Relaxed structures: I4/mmm La2BiO2(101) on Fm-3m Rb2O(111)

4 cells of La2BiO2(101) on 6 of Rb2O(111), with [010] along [1-21]; the film is strained by +1.2% and −3.2% in the plane and +1.0% along its normal. The learned potential PET-MAD placed the film on the substrate, for up to three pairs of terminations. DFT then relaxed up to 6 Å on each side of the interface, with the rest of the substrate held and the rest of the film rigid, and the same atoms of each slab alone.

The interface (12 Bi, 24 La, 54 O and 60 Rb atoms), relaxed in r2SCAN+rVV10:
150
Lattice="0 8.2129 0 -14.2251 0 0 0 0 44.8" pbc="T T F"
Rb -11.849 1.365 7.019
Rb -7.107 1.365 7.019
Rb -2.366 1.365 7.019
Rb -14.22 5.471 7.019
Rb -9.478 5.471 7.019
Rb -4.736 5.471 7.019
O -9.49 2.737 8.188
O -4.748 2.737 8.188
O -0.007 2.737 8.188
O -11.861 6.844 8.188
O -7.119 6.844 8.188
O -2.377 6.844 8.188
Rb -11.851 4.105 9.135
Rb -7.11 4.105 9.135
Rb -2.368 4.105 9.135
Rb -14.222 8.211 9.135
Rb -9.48 8.211 9.135
Rb -4.739 8.211 9.135
Rb -9.483 2.737 11.101
Rb -4.742 2.737 11.101
Rb 0 2.737 11.101
Rb -11.854 6.843 11.101
Rb -7.112 6.843 11.101
Rb -2.371 6.843 11.101
O -9.483 0 12.082
O -4.742 0 12.082
O 0 0 12.082
O -11.854 4.106 12.082
O -7.113 4.106 12.082
O -2.371 4.106 12.082
Rb -11.854 1.369 13.05
Rb -7.113 1.369 13.05
Rb -2.371 1.369 13.05
Rb -9.483 5.475 13.05
Rb -4.742 5.475 13.05
Rb 0 5.475 13.05
Rb -9.483 0 14.986
Rb -4.742 0 14.986
Rb 0 0 14.986
Rb -11.854 4.106 14.986
Rb -7.113 4.106 14.986
Rb -2.371 4.106 14.986
O -11.854 1.369 15.954
O -7.113 1.369 15.954
O -2.371 1.369 15.954
O -9.483 5.475 15.954
O -4.742 5.475 15.954
O 0 5.475 15.954
Rb -9.483 2.738 16.922
Rb -4.742 2.738 16.922
Rb 0 2.738 16.922
Rb -11.854 6.844 16.922
Rb -7.113 6.844 16.922
Rb -2.371 6.844 16.922
Rb -11.854 1.369 18.857
Rb -7.113 1.369 18.857
Rb -2.371 1.369 18.857
Rb -9.483 5.475 18.857
Rb -4.742 5.475 18.857
Rb 0 5.475 18.857
O -9.483 2.738 19.825
O -4.742 2.738 19.825
O 0 2.738 19.825
O -11.854 6.844 19.825
O -7.113 6.844 19.825
O -2.371 6.844 19.825
Rb -4.638 0.048 20.785
Rb -2.474 4.039 20.809
Rb -11.966 4.105 20.76
Rb -14.105 8.136 20.829
Rb -9.549 0.073 20.917
Rb -7.016 4.147 20.961
Rb -0.189 2.593 22.679
Rb -2.216 6.727 22.65
Rb -6.985 7.156 22.74
Rb -9.615 3.098 22.793
Rb -11.787 6.602 23.05
Rb -4.717 2.556 23.177
O -12.211 3.918 23.531
O -2.412 4.006 23.608
O -4.436 8.085 23.579
O -9.399 0.342 23.732
O -14.126 7.983 23.667
O -7.137 4.46 23.913
Rb -11.928 1.357 24.588
Rb -4.61 5.557 24.656
Rb -0.231 5.157 24.918
Rb -2.048 0.908 25.013
Rb -7.721 2.123 25.219
Rb -8.744 6.374 25.307
Bi -10.351 0.643 27.817
Bi -3.259 2.825 27.78
O -14.095 0.661 27.919
O -6.948 2.622 27.944
Bi -10.395 4.674 27.882
O -14.046 4.771 27.93
Bi -3.253 6.721 27.852
O -6.987 6.808 27.888
La -6.026 4.723 28.106
La -5.888 0.596 28.211
La -13.071 2.702 28.167
La -13.057 6.834 28.152
La -1.355 0.653 29.699
La -8.439 2.655 29.729
La -1.311 4.76 29.725
La -8.461 6.79 29.717
O -0.155 2.694 30.043
O -7.272 4.735 30.028
O -0.144 6.823 30.038
O -7.246 0.607 30.059
Bi -11.199 0.636 30.728
Bi -4.087 2.712 30.692
Bi -4.082 6.786 30.736
Bi -11.197 4.728 30.772
O -0.735 0.642 32.009
O -7.821 2.679 32.026
O -0.71 4.749 32.028
O -7.832 6.789 32.02
La -6.675 0.624 32.335
La -13.791 2.69 32.321
La -6.682 4.736 32.31
La -13.792 6.81 32.317
La -2.544 0.64 33.457
La -9.657 2.693 33.457
La -2.544 4.746 33.457
La -9.657 6.799 33.457
O -8.513 0.632 33.857
O -1.401 2.686 33.857
O -8.513 4.739 33.857
O -1.401 6.792 33.857
Bi -12.369 0.631 35.169
Bi -5.256 2.684 35.169
Bi -12.369 4.738 35.169
Bi -5.256 6.791 35.169
O -1.906 0.633 35.81
O -9.019 2.686 35.81
O -1.906 4.739 35.81
O -9.019 6.792 35.81
La -7.892 0.632 36.065
La -0.779 2.686 36.065
La -7.892 4.739 36.065
La -0.779 6.792 36.065
La -3.502 0.638 37.339
La -10.614 2.692 37.339
La -3.502 4.745 37.339
La -10.614 6.798 37.339
O -9.601 0.63 37.76
O -2.488 2.684 37.76
O -9.601 4.737 37.76
O -2.488 6.79 37.76

The strained slab of I4/mmm La2BiO2(101) alone (12 Bi, 24 La and 24 O atoms), relaxed in r2SCAN+rVV10:
60
Lattice="0 8.2129 0 -14.2251 0 0 0 0 23.04" pbc="T T F"
Bi -10.405 0.647 6.59
Bi -3.296 2.697 6.588
Bi -10.405 4.739 6.59
Bi -3.298 6.797 6.591
O -14.115 0.638 6.696
O -7.006 2.692 6.695
O -14.115 4.75 6.696
O -7.01 6.8 6.694
La -13.148 2.694 6.85
La -6.041 4.746 6.846
La -6.036 0.639 6.852
La -13.14 6.8 6.857
La -1.365 0.64 8.471
La -8.475 2.693 8.476
La -1.364 4.748 8.473
La -8.48 6.8 8.472
O -7.286 0.639 8.786
O -0.172 2.694 8.784
O -7.284 4.747 8.785
O -0.176 6.8 8.786
Bi -11.23 0.638 9.464
Bi -4.117 2.692 9.463
Bi -11.23 4.75 9.464
Bi -4.117 6.802 9.466
O -0.73 0.64 10.775
O -7.841 2.693 10.776
O -0.73 4.747 10.775
O -7.842 6.8 10.775
La -6.691 0.639 11.056
La -13.804 2.693 11.055
La -6.69 4.748 11.055
La -13.805 6.8 11.055
La -2.544 0.645 12.214
La -9.657 2.698 12.214
La -2.544 4.752 12.214
La -9.657 6.805 12.214
O -8.514 0.638 12.613
O -1.401 2.691 12.613
O -8.514 4.744 12.613
O -1.401 6.797 12.613
Bi -12.369 0.637 13.926
Bi -5.257 2.69 13.926
Bi -12.369 4.743 13.926
Bi -5.257 6.796 13.926
O -1.907 0.638 14.566
O -9.019 2.691 14.566
O -1.907 4.745 14.566
O -9.019 6.798 14.566
La -7.892 0.638 14.822
La -0.779 2.691 14.822
La -7.892 4.744 14.822
La -0.779 6.798 14.822
La -3.502 0.644 16.095
La -10.615 2.697 16.095
La -3.502 4.75 16.095
La -10.615 6.804 16.095
O -9.601 0.636 16.517
O -2.489 2.689 16.517
O -9.601 4.742 16.517
O -2.489 6.795 16.517

The interface (12 Bi, 24 La, 54 O and 60 Rb atoms), relaxed in r2SCAN+rVV10:
150
Lattice="0 8.2129 0 -14.2251 0 0 0 0 44.8" pbc="T T F"
Rb -11.849 1.365 7.216
Rb -7.107 1.365 7.216
Rb -2.366 1.365 7.216
Rb -14.22 5.471 7.216
Rb -9.478 5.471 7.216
Rb -4.736 5.471 7.216
O -9.49 2.737 8.386
O -4.748 2.737 8.386
O -0.007 2.737 8.386
O -11.861 6.844 8.386
O -7.119 6.844 8.386
O -2.377 6.844 8.386
Rb -11.851 4.105 9.333
Rb -7.11 4.105 9.333
Rb -2.368 4.105 9.333
Rb -14.222 8.211 9.333
Rb -9.48 8.211 9.333
Rb -4.739 8.211 9.333
Rb -9.483 2.737 11.299
Rb -4.742 2.737 11.299
Rb 0 2.737 11.299
Rb -11.854 6.843 11.299
Rb -7.112 6.843 11.299
Rb -2.371 6.843 11.299
O -9.483 0 12.28
O -4.742 0 12.28
O 0 0 12.28
O -11.854 4.106 12.28
O -7.113 4.106 12.28
O -2.371 4.106 12.28
Rb -11.854 1.369 13.248
Rb -7.113 1.369 13.248
Rb -2.371 1.369 13.248
Rb -9.483 5.475 13.248
Rb -4.742 5.475 13.248
Rb 0 5.475 13.248
Rb -9.483 0 15.184
Rb -4.742 0 15.184
Rb 0 0 15.184
Rb -11.854 4.106 15.184
Rb -7.113 4.106 15.184
Rb -2.371 4.106 15.184
O -11.854 1.369 16.151
O -7.113 1.369 16.151
O -2.371 1.369 16.151
O -9.483 5.475 16.151
O -4.742 5.475 16.151
O 0 5.475 16.151
Rb -9.483 2.738 17.119
Rb -4.742 2.738 17.119
Rb 0 2.738 17.119
Rb -11.854 6.844 17.119
Rb -7.113 6.844 17.119
Rb -2.371 6.844 17.119
Rb -11.854 1.369 19.055
Rb -7.113 1.369 19.055
Rb -2.371 1.369 19.055
Rb -9.483 5.475 19.055
Rb -4.742 5.475 19.055
Rb 0 5.475 19.055
O -9.483 2.738 20.023
O -4.742 2.738 20.023
O 0 2.738 20.023
O -11.854 6.844 20.023
O -7.113 6.844 20.023
O -2.371 6.844 20.023
Rb -7.203 4.128 20.915
Rb -2.298 4.144 20.942
Rb -11.91 4.075 21.005
Rb -9.434 8.201 20.95
Rb -0.069 0.111 21.123
Rb -4.628 8.123 21.072
Rb -4.991 2.756 22.828
Rb -11.805 6.903 22.822
Rb -9.516 2.656 22.893
Rb -7.107 6.775 22.917
Rb -14.066 2.848 23.575
Rb -2.049 6.776 23.616
O -7.165 3.979 23.788
O -11.798 4.218 23.791
O -9.384 8.139 23.821
O -4.759 0.076 23.862
O -14.105 0.059 24.125
Rb -9.522 5.321 24.82
Rb -2.728 1.636 24.949
Rb -7.092 1.288 24.997
Rb -11.527 1.156 25.202
Rb -4.85 5.938 25.348
O -1.799 4.484 25.443
Rb -13.38 5.814 25.531
O -3.151 6.783 27.508
O -10.136 0.638 27.643
O -3.114 2.394 27.552
La -2.039 4.56 27.611
O -10.1 4.731 27.622
La -1.934 0.447 28.11
La -9.049 2.695 28.146
La -9.064 6.812 28.126
La -4.696 2.562 29.309
La -4.702 6.674 29.333
La -11.851 0.603 29.384
La -11.835 4.697 29.364
O -3.646 4.618 29.476
O -3.553 0.505 29.629
O -10.689 2.654 29.608
O -10.7 6.758 29.596
Bi -0.242 6.662 30.227
Bi -7.365 0.565 30.283
Bi -0.256 2.625 30.256
Bi -7.374 4.689 30.31
O -11.109 0.575 31.541
O -4.015 2.588 31.515
O -11.115 4.681 31.535
O -4.006 6.691 31.522
La -2.877 4.634 31.777
La -2.855 0.538 31.891
La -9.965 2.631 31.913
La -9.967 6.731 31.905
La -12.894 0.547 33.137
La -5.782 2.6 33.137
La -12.894 4.654 33.137
La -5.782 6.707 33.137
O -4.655 0.558 33.389
O -11.768 2.611 33.389
O -4.655 4.664 33.389
O -11.768 6.718 33.389
Bi -8.413 0.55 34.611
Bi -1.301 2.604 34.611
Bi -8.413 4.657 34.611
Bi -1.301 6.71 34.611
O -12.283 0.554 35.394
O -5.171 2.607 35.394
O -12.283 4.66 35.394
O -5.171 6.714 35.394
La -3.992 0.554 35.702
La -11.105 2.607 35.702
La -3.992 4.66 35.702
La -11.105 6.713 35.702
La -13.574 0.556 37.322
La -6.461 2.609 37.322
La -13.574 4.662 37.322
La -6.461 6.715 37.322
Bi -9.182 0.561 37.537
O -5.483 0.557 37.452
O -12.596 2.611 37.452
Bi -2.069 2.614 37.537
Bi -9.182 4.667 37.537
O -5.483 4.664 37.452
O -12.596 6.717 37.452
Bi -2.069 6.721 37.537

The strained slab of I4/mmm La2BiO2(101) alone (12 Bi, 24 La and 24 O atoms), relaxed in r2SCAN+rVV10:
60
Lattice="0 8.2129 0 -14.2251 0 0 0 0 23.04" pbc="T T F"
O -10.095 0.554 6.591
O -2.982 2.611 6.591
O -10.096 4.665 6.592
O -2.983 6.713 6.592
La -1.958 0.556 7.022
La -9.071 2.609 7.022
La -1.959 4.662 7.024
La -9.072 6.716 7.023
La -11.837 0.556 8.275
La -4.724 2.61 8.275
La -11.836 4.663 8.274
La -4.723 6.716 8.274
O -3.595 0.555 8.52
O -10.707 2.61 8.521
O -3.591 4.663 8.523
O -10.704 6.715 8.523
Bi -7.372 0.566 9.244
Bi -0.259 2.598 9.244
Bi -7.372 4.652 9.244
Bi -0.259 6.725 9.245
O -11.139 0.556 10.464
O -4.027 2.61 10.464
O -11.144 4.663 10.463
O -4.031 6.715 10.463
La -2.887 0.556 10.829
La -9.999 2.609 10.829
La -2.888 4.662 10.831
La -10.001 6.716 10.831
La -12.926 0.549 12.075
La -5.813 2.603 12.075
La -12.926 4.656 12.075
La -5.813 6.709 12.075
O -4.687 0.56 12.327
O -11.799 2.613 12.327
O -4.687 4.667 12.327
O -11.799 6.72 12.327
Bi -8.445 0.552 13.55
Bi -1.332 2.606 13.55
Bi -8.445 4.659 13.55
Bi -1.332 6.712 13.55
O -12.315 0.556 14.333
O -5.202 2.609 14.333
O -12.315 4.663 14.333
O -5.202 6.716 14.333
La -4.024 0.556 14.64
La -11.136 2.609 14.64
La -4.024 4.662 14.64
La -11.136 6.716 14.64
La -13.605 0.558 16.26
La -6.493 2.611 16.26
La -13.605 4.664 16.26
La -6.493 6.717 16.26
O -5.514 0.56 16.391
O -12.627 2.613 16.391
O -5.514 4.666 16.391
O -12.627 6.719 16.391
Bi -9.213 0.563 16.476
Bi -2.1 2.616 16.476
Bi -9.213 4.67 16.476
Bi -2.1 6.723 16.476
